Relaxed surfaces of ScIrS3 (R-3)

Miller indices refer to the conventional cell with roughly a = 6.2 Å, c = 16.6 Å. A slab's termination, or an adsorbate's site, needn't be the most stable one. Unless it was free, the lattice is the bulk crystal's, which may come from another functional.

A (0001) slab (6 Ir, 18 S and 6 Sc atoms), relaxed in r2SCAN:
30
Lattice="6.3121 0 0 -3.156 5.4664 0 0 0 30.6378" pbc="T T F"
S 2.394 0.022 8.511
S 5.095 2.062 8.511
S 1.978 3.382 8.511
Sc 0 0 9.306
Ir 0 3.644 9.836
Ir 3.156 1.822 9.886
S 1.05 1.839 11.091
S -2.088 3.638 11.091
S 1.038 5.456 11.091
Sc 0 0 12.557
Sc 0 3.644 12.677
S 2.032 0.076 14.079
S 5.23 1.722 14.079
S 2.206 3.669 14.079
Ir 3.156 1.822 15.252
Ir 0 0 15.386
S 4.238 0.1 16.559
S 1.124 1.746 16.559
S 4.106 3.62 16.559
Sc 0 3.644 17.961
Sc 3.156 1.822 18.081
S -1.038 1.832 19.547
S 2.088 3.651 19.547
S -1.05 5.449 19.547
Ir 0 0 20.752
Ir 0 3.644 20.802
Sc 3.156 1.822 21.331
S 0.762 1.8 22.127
S -1.978 3.907 22.127
S 1.217 5.226 22.127
